Relaxed structures: P63/m Ba4Ta2O9(10-10) on F-43m BeS(110)

1 cell of Ba4Ta2O9(10-10) on 6 of BeS(110), with [1-210] along [1-1-2]; the film is strained by +2.6% and −1.8% in the plane and +0.0% along its normal. The learned potential PET-MAD placed the film on the substrate, for up to three pairs of terminations. DFT then relaxed up to 6 Å on each side of the interface, with the rest of the substrate held and the rest of the film rigid, and the same atoms of each slab alone.

The strained slab of P63/m Ba4Ta2O9(10-10) alone (32 Ba, 72 O and 16 Ta atoms), relaxed in r2SCAN+rVV10:
120
Lattice="3.4399 4.8647 0 -13.7595 9.7294 0 0 0 35.84" pbc="T T F"
O -7.917 6.614 6.652
Ba -6.816 8.927 6.724
O -11.774 9.335 6.651
Ba -9.963 11.151 6.736
O -7.373 11.473 7.373
O -9.229 8.844 7.726
Ta -8.86 6.766 8.242
Ta -11.311 8.501 8.241
O -5.614 9.804 8.757
O -9.528 12.579 8.771
O -7.459 7.351 9.386
O -11.222 10.022 9.377
O -10.22 7.445 9.811
Ba -4.939 7.653 10.136
Ba -8.366 10.07 10.078
Ba -11.797 12.497 10.126
O -3.094 2.945 10.4
Ba -1.523 5.158 10.399
O 1.261 5.129 10.773
O -2.482 7.747 10.788
O -0.345 2.648 11.237
O -4.317 5.426 11.251
Ta -1.996 1.866 11.741
Ta -4.476 3.606 11.75
Ba -8.485 6.553 11.76
Ba -11.654 8.77 11.752
O -6.22 9.023 11.879
O -10.115 11.719 11.886
O -0.598 6.453 12.45
O -9.042 9.101 12.549
O -2.493 3.793 12.75
O -7.556 11.253 12.974
O -1.478 1.129 13.431
O -5.339 3.83 13.446
Ba 0.107 4.098 13.545
Ba -3.082 6.319 13.549
Ta -7.137 9.222 13.536
Ta -9.601 10.938 13.544
O -7.342 7.405 14.025
O -11.2 10.072 14.045
O -5.749 9.749 14.703
O -9.626 12.43 14.703
O -8.511 9.869 15.057
Ba 0.237 0.352 15.289
Ba -3.2 2.787 15.297
Ba -6.643 5.216 15.288
Ba -10.089 7.639 15.284
O -1.337 5.435 15.522
O -0.233 2.867 15.878
O -4.105 5.553 15.881
O 1.354 5.216 16.537
O -2.514 7.894 16.558
Ta -0.252 4.361 17.039
Ta -2.717 6.078 17.046
Ba -6.766 8.971 17.034
Ba -9.954 11.192 17.037
O -7.951 6.602 17.137
O -11.824 9.306 17.155
O -2.306 4.036 17.573
O -7.318 11.546 17.802
O -0.808 6.188 18.03
O -9.267 8.836 18.259
O 0.242 3.561 18.685
O -3.619 6.262 18.7
Ba -1.613 1.665 18.799
Ba -4.802 3.887 18.803
Ta -8.857 6.789 18.791
Ta -11.321 8.506 18.798
O -5.622 9.838 19.279
O -9.48 12.505 19.299
O -7.469 7.317 19.958
O -11.346 9.998 19.957
O -10.231 7.436 20.311
Ba 1.957 2.784 20.543
Ba -4.924 7.648 20.542
Ba -8.369 10.071 20.538
Ba -1.48 5.22 20.551
O -3.057 3.003 20.776
O 1.486 5.299 21.132
O -2.385 7.986 21.135
O -0.366 2.784 21.792
O -4.234 5.461 21.813
Ta -1.972 1.929 22.293
Ta -4.437 3.646 22.3
Ba -8.486 6.539 22.288
Ba -11.674 8.76 22.291
O -6.231 9.034 22.391
O -10.104 11.738 22.41
O -0.586 6.468 22.827
O -9.082 9.061 23.083
O -2.534 3.754 23.288
O -7.536 11.28 23.384
O -1.455 1.14 23.947
O -5.356 3.847 23.954
Ba 0.091 4.093 24.084
Ba -3.085 6.311 24.087
Ta -7.095 9.258 24.088
Ta -9.579 10.998 24.099
O -7.241 7.436 24.585
O -11.23 10.216 24.597
O -5.64 9.988 25.029
O -9.403 12.609 25.049
Ba -10.058 7.692 25.444
O -8.471 9.928 25.433
Ba 0.227 0.373 25.71
Ba -6.628 5.21 25.701
Ba -3.196 2.793 25.791
O -1.343 5.434 26.022
O -0.296 2.869 26.426
O -4.109 5.548 26.436
O 1.41 5.18 27.093
O -2.51 7.938 27.102
Ta -0.246 4.368 27.599
Ta -2.71 6.105 27.601
O -2.34 4.009 28.095
O -0.756 6.257 28.482
Ba -1.622 1.719 29.151
O 0.197 3.512 29.181
Ba -4.747 3.922 29.154
O -3.654 6.229 29.189
